Relaxed surfaces of Nb9O16HBa4 (Cmmm)

Miller indices refer to the conventional cell with roughly a = 5.9 Å, b = 46.0 Å, c = 5.9 Å. A slab's termination, or an adsorbate's site, needn't be the most stable one. Unless it was free, the lattice is the bulk crystal's, which may come from another functional.

A (010) slab with Ba2Nb9O16H beyond the crystal's formula (30 Ba, 8 H, 72 Nb and 128 O atoms), relaxed in r2SCAN:
238
Lattice="8.3823 0 0 -0.0001 8.3823 0 0 0 59.3479" pbc="T T F"
Ba 8.381 0.001 8.027
O 1.927 2.265 7.986
O 6.445 2.262 7.984
Ba 4.19 4.192 8.027
O 1.929 6.128 7.984
O 6.452 6.122 7.986
Ba 8.38 4.193 8.073
Nb 2.128 2.063 9.848
Nb 6.253 2.065 9.843
Nb 2.126 6.32 9.843
Nb 6.25 6.323 9.848
O 2.059 0.002 9.876
O 6.319 0.002 9.875
O 4.189 2.132 9.876
O 4.189 6.254 9.875
O 8.377 2.065 9.961
O 2.126 4.197 9.961
O 6.252 4.19 9.962
O 0.001 6.321 9.962
Ba 4.189 0.002 11.871
Ba 8.38 0.002 11.942
O 2.112 2.079 11.87
O 6.262 2.075 11.876
Ba 4.189 4.193 11.942
Ba 8.38 4.193 11.913
O 2.116 6.312 11.876
O 6.265 6.308 11.87
O 2.096 0.003 13.905
O 6.283 0.001 13.905
O 4.188 2.095 13.905
O 8.381 2.099 13.902
O 2.092 4.193 13.902
O 6.286 4.194 13.902
O 4.19 6.291 13.905
O 8.38 6.288 13.902
Nb 2.095 2.096 14.012
Nb 6.282 2.095 13.992
Nb 2.096 6.291 13.992
Nb 6.283 6.29 14.012
Nb 2.094 0.015 15.995
Nb 0.011 2.098 15.993
Nb 4.176 2.097 15.995
H 6.285 2.098 16.017
Nb 2.094 4.18 15.993
Nb 6.285 4.206 15.993
H 2.093 6.288 16.017
Nb 4.202 6.289 15.995
Nb 8.367 6.289 15.993
Nb 6.284 8.371 15.995
O 4.189 0.002 16.086
O 8.38 0.002 16.082
O 4.189 4.193 16.082
O 8.38 4.193 16.082
O 0.004 2.098 18.15
Nb 6.285 2.098 18.15
O 2.094 4.188 18.15
O 6.285 4.199 18.15
Nb 2.094 6.289 18.15
O 8.375 6.288 18.15
O 2.093 0.008 18.151
Nb 2.093 2.098 18.151
O 4.184 2.098 18.151
O 4.195 6.288 18.151
Nb 6.285 6.288 18.151
O 6.285 8.378 18.151
O 4.189 0.002 20.218
O 8.381 0.002 20.218
O 4.189 4.193 20.218
O 8.381 4.193 20.218
Nb 2.094 0.017 20.298
Nb 0.013 2.097 20.298
Nb 4.174 2.097 20.298
H 6.285 2.097 20.265
Nb 2.094 4.178 20.298
Nb 6.285 4.208 20.298
H 2.094 6.289 20.265
Nb 4.204 6.289 20.298
Nb 8.365 6.289 20.298
Nb 6.285 8.369 20.298
Nb 2.094 2.097 22.265
Nb 6.285 2.097 22.288
Nb 2.094 6.288 22.288
Nb 6.285 6.288 22.265
O 2.094 0.002 22.402
O 6.285 0.001 22.402
O 4.189 2.097 22.402
O 8.381 2.097 22.402
O 2.094 4.192 22.402
O 6.285 4.193 22.402
O 4.19 6.288 22.402
O 8.38 6.288 22.402
Ba 4.19 0.001 24.304
Ba 8.381 0.001 24.304
Ba 4.19 4.193 24.304
Ba 8.381 4.193 24.304
O 2.094 2.097 24.443
O 6.286 2.097 24.439
O 2.094 6.288 24.439
O 6.285 6.288 24.443
O 2.095 0 26.417
O 6.286 0.002 26.417
Nb 2.095 2.097 26.398
O 4.191 2.097 26.417
Nb 6.286 2.097 26.401
O 8.381 2.097 26.417
O 2.095 4.193 26.417
O 6.286 4.192 26.417
O -0.001 6.288 26.417
Nb 2.094 6.288 26.401
O 4.189 6.288 26.417
Nb 6.286 6.288 26.398
Ba -0.001 0.001 28.249
Ba 4.19 0.001 28.25
Ba -0.001 4.192 28.25
Ba 4.19 4.192 28.249
O 2.095 2.096 28.405
O 6.286 2.096 28.404
O 2.095 6.288 28.404
O 6.286 6.288 28.405
O 0.001 -0.001 30.943
O 4.192 -0.001 30.943
O 0.001 4.19 30.943
O 4.192 4.19 30.943
Ba 2.096 2.095 31.098
Ba 6.287 2.095 31.099
Ba 2.096 6.286 31.099
Ba 6.287 6.286 31.098
O 0.001 2.094 32.931
O 4.192 2.095 32.931
Nb 0.001 4.19 32.95
O 2.097 4.19 32.931
Nb 4.192 4.19 32.946
O 6.287 4.19 32.931
O 0.001 6.286 32.931
O 4.192 6.285 32.931
Nb 0.001 8.381 32.946
O 2.096 8.381 32.931
Nb 4.192 8.381 32.95
O 6.288 8.381 32.931
O 0.001 4.19 34.905
O 4.192 4.19 34.909
O 0.001 8.381 34.909
O 4.192 8.381 34.905
Ba 2.097 2.094 35.044
Ba 6.288 2.094 35.044
Ba 2.097 6.285 35.044
Ba 6.288 6.285 35.044
O 0.002 2.094 36.946
O 4.193 2.094 36.946
O 2.097 4.189 36.946
O 6.289 4.189 36.946
O 0.002 6.285 36.946
O 4.193 6.286 36.946
O 2.098 8.381 36.946
O 6.288 8.381 36.946
Nb 0.002 4.189 37.083
Nb 4.193 4.19 37.06
Nb 0.002 8.381 37.06
Nb 4.193 8.381 37.083
Nb 6.303 4.189 39.05
Nb 0.002 6.27 39.05
Nb 4.193 6.3 39.05
Nb 6.273 8.381 39.05
Nb 0.002 2.109 39.05
O 2.097 2.094 39.13
Nb 4.193 2.079 39.05
O 6.288 2.094 39.13
Nb 2.082 4.189 39.05
H 4.193 4.189 39.083
O 2.097 6.285 39.13
O 6.288 6.285 39.13
H 0.002 8.381 39.083
Nb 2.112 8.381 39.05
O 0.002 2.099 41.198
O 4.193 2.088 41.198
Nb 0.002 4.189 41.197
O 2.092 4.189 41.198
Nb 4.193 4.189 41.198
O 6.294 4.189 41.197
O 0.002 6.279 41.197
O 4.193 6.291 41.197
Nb 0.002 8.381 41.198
O 2.103 8.381 41.198
Nb 4.193 8.381 41.197
O 6.283 8.381 41.197
O 2.098 2.094 43.266
O 6.289 2.094 43.266
H 4.193 4.189 43.331
O 2.097 6.285 43.266
O 6.289 6.285 43.262
H 0.002 8.381 43.331
Nb 0.002 2.107 43.355
Nb 4.193 2.081 43.355
Nb 2.084 4.189 43.355
Nb 6.302 4.19 43.353
Nb 0.002 6.272 43.353
Nb 4.193 6.298 43.353
Nb 2.111 8.38 43.355
Nb 6.276 8.38 43.353
Nb 0.001 4.191 45.336
Nb 4.195 8.379 45.336
O 0.003 2.094 45.446
O 4.192 2.093 45.446
O 2.097 4.188 45.446
Nb 4.196 4.192 45.356
O 6.29 4.191 45.443
O 0 6.283 45.443
O 4.195 6.286 45.443
Nb -0.001 8.378 45.356
O 2.098 8.381 45.446
O 6.287 8.378 45.443
Ba 2.098 2.094 47.435
Ba 6.289 2.094 47.406
Ba 2.097 6.285 47.406
O 4.216 4.212 47.472
O 8.366 4.208 47.478
Ba 6.289 6.285 47.477
O 4.213 8.361 47.477
O 8.362 8.358 47.472
O 4.225 2.096 49.386
O 8.352 2.09 49.387
O 2.101 4.222 49.387
O 2.095 8.348 49.386
O 6.289 0.032 49.473
Nb 4.225 4.221 49.505
O 6.289 4.155 49.472
Nb 8.349 4.224 49.5
O 0.036 6.285 49.472
O 4.159 6.285 49.473
Nb 4.227 8.346 49.5
Nb 8.352 8.349 49.505
Ba 2.098 2.094 51.275
Ba 6.288 2.095 51.321
Ba 2.097 6.286 51.321
O 0.166 0.159 51.364
O 4.026 0.165 51.362
O 0.169 4.022 51.362
O 4.033 4.025 51.364

A (010) slab (8 Ba, 2 H, 18 Nb and 32 O atoms), relaxed in r2SCAN:
60
Lattice="5.9273 0 0 0 5.9272 0 0 0 36.3048" pbc="T T F"
O 2.964 0 7.94
O 0 2.964 7.94
Ba 0 0 8.02
Ba 2.964 2.964 8.019
Nb 2.964 0 9.873
O 1.482 1.481 9.866
O 4.445 1.481 9.866
Nb 0 2.964 9.876
O 1.482 4.446 9.866
O 4.445 4.446 9.866
O 2.964 0 11.86
O 0 2.964 11.856
Ba 0 0 11.989
Ba 2.964 2.964 11.989
O 1.482 1.482 13.898
O 4.446 1.482 13.898
O 1.482 4.445 13.898
O 4.446 4.445 13.898
Nb 2.964 0 14.009
Nb 0 2.964 14.031
H 2.964 0 16.033
Nb 1.473 1.491 16
Nb 4.455 1.491 16
Nb 1.473 4.436 16
Nb 4.455 4.436 16
O 0 0 16.077
O 2.964 2.964 16.077
Nb 2.964 0 18.152
O 1.478 1.486 18.152
O 4.45 1.486 18.152
Nb 0 2.964 18.152
O 1.478 4.441 18.152
O 4.45 4.441 18.152
O 0 0 20.228
O 2.964 2.964 20.228
H 2.964 0 20.272
Nb 1.473 1.491 20.305
Nb 4.455 1.491 20.305
Nb 1.473 4.436 20.305
Nb 4.455 4.436 20.305
Nb 2.964 0 22.296
Nb 0 2.964 22.274
O 1.482 1.482 22.407
O 4.446 1.482 22.407
O 1.482 4.445 22.407
O 4.446 4.445 22.407
Ba 0 0 24.315
Ba 2.964 2.964 24.316
O 2.964 0 24.445
O 0 2.964 24.449
Nb 2.964 0 26.432
O 1.482 1.481 26.439
O 4.445 1.481 26.439
Nb 0 2.964 26.428
O 1.482 4.446 26.439
O 4.445 4.446 26.439
Ba 0 0 28.285
Ba 2.964 2.964 28.286
O 2.964 0 28.365
O 0 2.964 28.365

A (010) slab with Ba2Nb9O16H beyond the crystal's formula (14 Ba, 4 H, 36 Nb and 64 O atoms), relaxed in r2SCAN:
118
Lattice="5.9273 0 0 0 5.9272 0 0 0 59.3479" pbc="T T F"
Ba 2.964 2.964 7.913
O 2.964 0 7.973
O 0 2.964 7.978
Nb 2.964 0 9.768
Nb 0 2.964 9.775
O 1.53 1.527 9.933
O 4.398 1.527 9.933
O 1.53 4.4 9.933
O 4.398 4.4 9.933
Ba 0 0 11.771
O 2.964 0 11.916
O 0 2.964 11.912
Ba 2.964 2.964 11.876
O 1.48 1.481 13.916
O 4.448 1.481 13.916
O 1.48 4.446 13.916
O 4.448 4.446 13.916
Nb 2.964 0 13.962
Nb 0 2.964 13.982
H 2.964 0 15.998
Nb 1.476 1.488 15.995
Nb 4.452 1.488 15.995
Nb 1.476 4.44 15.995
Nb 4.452 4.44 15.995
O 0 0 16.091
O 2.964 2.964 16.088
Nb 2.964 0 18.152
O 1.478 1.486 18.156
O 4.449 1.486 18.156
Nb 0 2.964 18.157
O 1.478 4.442 18.156
O 4.449 4.442 18.156
O 0 0 20.22
O 2.964 2.964 20.22
H 2.964 0 20.267
Nb 1.473 1.491 20.299
Nb 4.454 1.491 20.299
Nb 1.473 4.437 20.299
Nb 4.454 4.437 20.299
Nb 2.964 0 22.291
Nb 0 2.964 22.267
O 1.482 1.482 22.403
O 4.446 1.482 22.403
O 1.482 4.445 22.403
O 4.446 4.445 22.403
Ba 0 0 24.307
Ba 2.964 2.964 24.307
O 2.964 0 24.439
O 0 2.964 24.442
Nb 2.964 0 26.402
O 1.482 1.481 26.416
O 4.445 1.481 26.416
Nb 0 2.964 26.399
O 1.482 4.446 26.416
O 4.445 4.446 26.416
Ba 0 0 28.248
Ba 2.964 2.964 28.249
O 2.964 0 28.404
O 0 2.964 28.405
O 0 0 30.944
O 2.964 2.964 30.943
Ba 2.964 0 31.1
Ba 0 2.964 31.099
Nb 0 0 32.945
O 1.481 1.481 32.931
O 4.446 1.481 32.931
Nb 2.964 2.964 32.949
O 1.481 4.446 32.931
O 4.446 4.446 32.931
O 0 0 34.909
O 2.964 2.964 34.906
Ba 2.964 0 35.041
Ba 0 2.964 35.041
O 1.482 1.482 36.945
O 4.445 1.482 36.945
O 1.482 4.445 36.945
O 4.445 4.445 36.945
Nb 0 0 37.057
Nb 2.964 2.964 37.081
Nb 1.491 1.491 39.049
Nb 4.437 1.491 39.049
Nb 1.491 4.437 39.049
Nb 4.437 4.437 39.049
H 0 0 39.081
O 2.964 0 39.128
O 0 2.964 39.128
Nb 0 0 41.195
O 1.485 1.486 41.192
O 4.442 1.486 41.192
Nb 2.964 2.964 41.191
O 1.485 4.442 41.192
O 4.442 4.442 41.192
H 0 0 43.349
O 2.964 0 43.257
O 0 2.964 43.26
Nb 1.488 1.488 43.353
Nb 4.439 1.488 43.353
Nb 1.488 4.44 43.353
Nb 4.439 4.44 43.353
Nb 0 0 45.386
O 1.484 1.481 45.432
O 4.443 1.481 45.432
Nb 2.964 2.964 45.366
O 1.484 4.446 45.432
O 4.443 4.446 45.432
O 0 0 47.431
O 2.964 2.964 47.436
Ba 0 2.964 47.471
Ba 2.964 0 47.577
O 1.434 1.527 49.414
O 4.493 1.527 49.414
O 1.434 4.4 49.414
O 4.493 4.4 49.414
Nb 0 0 49.58
Nb 2.964 2.964 49.572
O 0 0 51.375
Ba 0 2.964 51.435
O 2.964 2.964 51.37

A (010) slab with Ba14Nb8O32 beyond the crystal's formula (30 Ba, 4 H, 44 Nb and 96 O atoms), relaxed in r2SCAN:
174
Lattice="8.3823 0 0 -0.0001 8.3823 0 0 0 49.5752" pbc="T T F"
Ba 6.287 2.096 8.094
O 4.364 4.364 8.069
O 8.209 4.364 8.069
Ba 2.096 6.287 8.094
Ba 6.287 6.287 8.121
O 4.364 8.209 8.069
O 8.209 8.209 8.069
Nb 0.028 0.028 9.938
Nb 4.163 0.028 9.938
Nb 0.028 4.163 9.938
Nb 4.164 4.164 9.938
O 4.232 2.096 9.966
O 8.341 2.096 9.966
O 2.096 4.232 9.966
O 2.096 8.341 9.966
O 6.287 0.028 10.057
O 6.287 4.163 10.057
O 0.028 6.287 10.057
O 4.163 6.287 10.057
Ba 2.096 2.096 11.756
Ba 6.287 6.287 11.843
Ba 6.287 2.096 11.873
Ba 2.096 6.287 11.873
O 0.016 0.016 11.986
O 4.176 0.016 11.986
O 0.016 4.176 11.986
O 4.175 4.175 11.986
O 2.096 2.096 14.53
O 6.287 2.096 14.542
O 2.096 6.287 14.542
O 6.287 6.287 14.534
Ba 0.005 0.005 14.668
Ba 4.186 0.005 14.668
Ba 0.005 4.186 14.668
Ba 4.186 4.186 14.668
O 6.287 0.001 16.518
Nb 2.096 2.096 16.53
O 4.192 2.096 16.518
Nb 6.287 2.096 16.536
O 8.381 2.096 16.518
O 2.096 4.192 16.518
O 6.287 4.191 16.518
O 0 6.287 16.518
Nb 2.096 6.287 16.536
O 4.191 6.287 16.518
Nb 6.287 6.287 16.534
O 2.095 8.381 16.518
O 2.096 2.096 18.487
O 6.287 2.096 18.497
O 2.096 6.287 18.497
O 6.287 6.287 18.489
Ba 0 0 18.627
Ba 4.191 0 18.627
Ba 0 4.191 18.627
Ba 4.191 4.191 18.627
O 2.096 0.001 20.533
O 6.287 -0.001 20.533
O 0.001 2.096 20.533
O 4.191 2.096 20.533
O 2.096 4.191 20.533
O 6.287 4.192 20.533
O -0.001 6.287 20.533
O 4.192 6.287 20.533
Nb 6.287 2.096 20.647
Nb 2.096 6.287 20.647
Nb 2.096 2.096 20.666
Nb 6.287 6.287 20.667
Nb 2.096 0.015 22.636
Nb 0.015 2.096 22.636
Nb 4.176 2.096 22.636
Nb 2.096 4.176 22.636
Nb 6.287 4.206 22.636
Nb 4.206 6.287 22.636
Nb 8.367 6.287 22.636
Nb 6.287 8.367 22.636
O 0 0 22.713
O 4.191 0 22.713
H 6.287 2.096 22.67
O 0 4.191 22.713
O 4.191 4.191 22.713
H 2.096 6.287 22.67
O 2.096 0.006 24.787
O 0.006 2.096 24.787
Nb 2.096 2.096 24.788
O 4.185 2.096 24.787
Nb 6.287 2.096 24.788
O 2.096 4.185 24.787
O 6.287 4.197 24.788
Nb 2.096 6.287 24.788
O 4.197 6.287 24.788
Nb 6.287 6.287 24.787
O 8.376 6.287 24.788
O 6.287 8.377 24.788
O 0 0 26.862
Nb 2.096 0.015 26.939
O 4.191 0 26.862
Nb 0.015 2.096 26.939
Nb 4.176 2.096 26.939
H 6.287 2.096 26.905
O 0 4.191 26.862
Nb 2.096 4.176 26.939
O 4.191 4.191 26.862
Nb 6.287 4.206 26.939
H 2.096 6.287 26.905
Nb 4.206 6.287 26.939
Nb 8.367 6.287 26.939
Nb 6.287 8.367 26.939
Nb 2.096 2.096 28.908
Nb 6.287 2.096 28.928
Nb 2.096 6.287 28.928
Nb 6.287 6.287 28.909
O 2.096 0.001 29.042
O 6.287 -0.001 29.042
O 0.001 2.096 29.042
O 4.191 2.096 29.042
O 2.096 4.191 29.042
O 6.287 4.192 29.042
O -0.001 6.287 29.042
O 4.192 6.287 29.042
Ba 0 0 30.949
Ba 4.191 0 30.949
Ba 0 4.191 30.949
Ba 4.191 4.191 30.949
O 2.096 2.096 31.086
O 6.287 2.096 31.078
O 2.096 6.287 31.078
O 6.287 6.287 31.088
Nb 2.096 2.096 33.041
Nb 6.287 2.096 33.039
Nb 2.096 6.287 33.039
Nb 6.287 6.287 33.045
O 2.096 -0.001 33.057
O 6.287 0.001 33.057
O -0.001 2.096 33.057
O 4.192 2.096 33.057
O 2.096 4.192 33.057
O 6.287 4.19 33.057
O 0.001 6.287 33.057
O 4.19 6.287 33.057
Ba 4.196 4.196 34.907
Ba 8.377 4.196 34.907
Ba 4.196 8.378 34.907
Ba 8.377 8.377 34.907
O 2.096 2.096 35.041
O 6.287 2.096 35.033
O 2.096 6.287 35.033
O 6.287 6.287 35.045
O 4.207 4.207 37.59
O 8.367 4.207 37.59
O 4.207 8.367 37.59
O 8.366 8.366 37.59
Ba 2.096 2.096 37.733
Ba 6.287 2.096 37.702
Ba 2.096 6.287 37.702
Ba 6.287 6.287 37.819
O 4.219 2.096 39.518
O 8.355 2.096 39.518
O 2.096 4.219 39.518
O 2.095 8.355 39.518
O 6.287 0.041 39.609
Nb 4.219 4.219 39.637
O 6.287 4.15 39.609
Nb 8.355 4.219 39.637
O 0.041 6.287 39.609
O 4.15 6.287 39.609
Nb 4.219 8.355 39.637
Nb 8.355 8.355 39.637
O 0.173 0.173 41.506
O 4.018 0.173 41.506
Ba 2.096 2.096 41.454
Ba 6.287 2.096 41.481
O 0.173 4.018 41.506
O 4.018 4.018 41.506
Ba 2.096 6.287 41.481

A (010) slab with Ba12Nb8O32 beyond the crystal's formula (28 Ba, 4 H, 44 Nb and 96 O atoms), relaxed in r2SCAN:
172
Lattice="8.3823 0 0 -0.0001 8.3823 0 0 0 49.5752" pbc="T T F"
Ba 6.287 2.096 8.001
Ba 6.287 6.287 7.995
O 4.565 0.038 8.115
O 4.602 4.227 8.136
O 8.009 4.153 8.115
O 7.971 8.347 8.136
Nb 0.072 0.049 9.898
Nb 4.119 4.142 9.898
Nb 0.028 4.241 9.894
Nb 4.163 8.332 9.894
O 8.358 2.046 10.025
O 4.216 2.146 10.025
O 2.109 4.192 9.977
O 8.359 6.241 10.024
O 4.214 6.333 10.024
O 2.082 8.381 9.977
O 6.249 0.001 10.197
O 6.324 4.19 10.197
Ba 2.096 2.096 11.763
Ba 6.287 2.096 11.827
Ba 2.096 6.287 11.762
Ba 6.287 6.287 11.827
O 4.111 0.055 12.022
O 0.08 4.136 12.022
O 4.164 4.245 12.003
O 0.027 8.328 12.003
Ba 4.179 0.005 14.599
O 2.096 2.096 14.567
O 6.287 2.096 14.571
Ba 0.012 4.186 14.599
Ba 4.183 4.196 14.6
O 2.096 6.287 14.567
O 6.287 6.287 14.571
Ba 0.008 8.378 14.6
O 6.288 0.001 16.532
Nb 2.096 2.096 16.528
O 4.192 2.096 16.531
Nb 6.287 2.096 16.527
O 8.381 2.095 16.531
O 2.096 4.192 16.53
O 6.285 4.19 16.532
O 0.001 6.288 16.531
Nb 2.096 6.287 16.525
O 4.19 6.285 16.531
Nb 6.287 6.287 16.53
O 2.095 8.381 16.53
O 2.096 2.096 18.496
O 6.287 2.096 18.502
O 2.096 6.287 18.5
O 6.287 6.287 18.498
Ba 0 0 18.604
Ba 4.191 0 18.603
Ba 0 4.191 18.603
Ba 4.191 4.191 18.604
O 2.096 0.001 20.536
O 6.287 -0.001 20.536
O 0.001 2.096 20.536
O 4.191 2.095 20.536
O 2.095 4.191 20.536
O 6.287 4.192 20.536
O -0.001 6.287 20.536
O 4.192 6.287 20.536
Nb 6.287 2.096 20.646
Nb 2.096 6.287 20.645
Nb 2.096 2.096 20.666
Nb 6.287 6.287 20.667
Nb 2.096 0.015 22.635
Nb 0.015 2.096 22.635
Nb 4.176 2.096 22.635
Nb 2.096 4.176 22.635
Nb 6.287 4.206 22.636
Nb 4.206 6.287 22.636
Nb 8.368 6.287 22.636
Nb 6.287 8.368 22.636
O 0 0 22.719
O 4.191 0 22.718
H 6.287 2.096 22.668
O 0 4.191 22.718
O 4.191 4.191 22.719
H 2.096 6.287 22.667
O 2.096 0.006 24.787
O 0.006 2.096 24.788
Nb 2.096 2.096 24.788
O 4.185 2.096 24.788
Nb 6.287 2.096 24.788
O 2.096 4.185 24.787
O 6.287 4.197 24.788
Nb 2.096 6.287 24.787
O 4.197 6.287 24.788
Nb 6.287 6.287 24.788
O 8.377 6.287 24.788
O 6.287 8.377 24.788
O 0 0 26.857
Nb 2.096 0.015 26.94
O 4.191 0 26.857
Nb 0.015 2.096 26.94
Nb 4.177 2.096 26.94
H 6.287 2.096 26.908
O 0 4.191 26.857
Nb 2.096 4.177 26.94
O 4.191 4.191 26.857
Nb 6.287 4.206 26.94
H 2.096 6.287 26.907
Nb 4.206 6.287 26.94
Nb 8.368 6.287 26.94
Nb 6.287 8.368 26.94
Nb 2.096 2.096 28.909
Nb 6.287 2.096 28.93
Nb 2.096 6.287 28.929
Nb 6.287 6.287 28.909
O 2.096 0.001 29.039
O 6.287 -0.001 29.039
O 0.001 2.096 29.039
O 4.191 2.096 29.039
O 2.095 4.191 29.039
O 6.287 4.192 29.039
O -0.001 6.287 29.039
O 4.192 6.287 29.039
Ba 0 0 30.971
Ba 4.191 0 30.972
Ba 0 4.191 30.972
Ba 4.191 4.191 30.971
O 2.096 2.096 31.078
O 6.287 2.096 31.075
O 2.096 6.287 31.073
O 6.287 6.287 31.079
O 2.094 -0.001 33.043
O 6.288 0.001 33.046
O -0.001 2.094 33.045
Nb 2.096 2.096 33.045
O 4.192 2.097 33.045
O 2.097 4.192 33.043
O 6.286 4.19 33.046
O 0.001 6.287 33.045
Nb 2.096 6.287 33.048
O 4.19 6.286 33.045
Nb 6.287 6.287 33.047
Nb 6.287 2.096 33.05
Ba 8.374 0.005 34.976
O 2.096 2.096 35.004
O 6.287 2.096 35.009
Ba 4.199 4.187 34.976
Ba 8.37 4.196 34.977
O 2.096 6.287 35.004
O 6.287 6.287 35.009
Ba 4.203 8.378 34.977
O 8.355 0.054 37.573
O 4.218 4.137 37.573
O 8.303 4.246 37.553
O 4.271 8.327 37.553
Ba 2.096 2.096 37.748
Ba 2.096 6.287 37.748
Ba 6.287 2.096 37.814
Ba 6.287 6.287 37.812
O 2.058 4.192 39.378
O 2.133 8.381 39.378
O 6.3 0.001 39.598
O 4.168 2.05 39.551
O 0.023 2.141 39.551
O 6.274 4.19 39.598
O 4.167 6.237 39.55
O 0.024 6.337 39.55
Nb 4.219 0.05 39.681
Nb 8.355 4.141 39.681
Nb 4.263 4.24 39.678
Nb 8.31 8.333 39.678
O 0.411 0.036 41.439
O 3.78 4.155 41.439
O 0.373 4.229 41.46
O 3.818 8.344 41.46
Ba 2.096 2.096 41.58
Ba 2.096 6.287 41.574
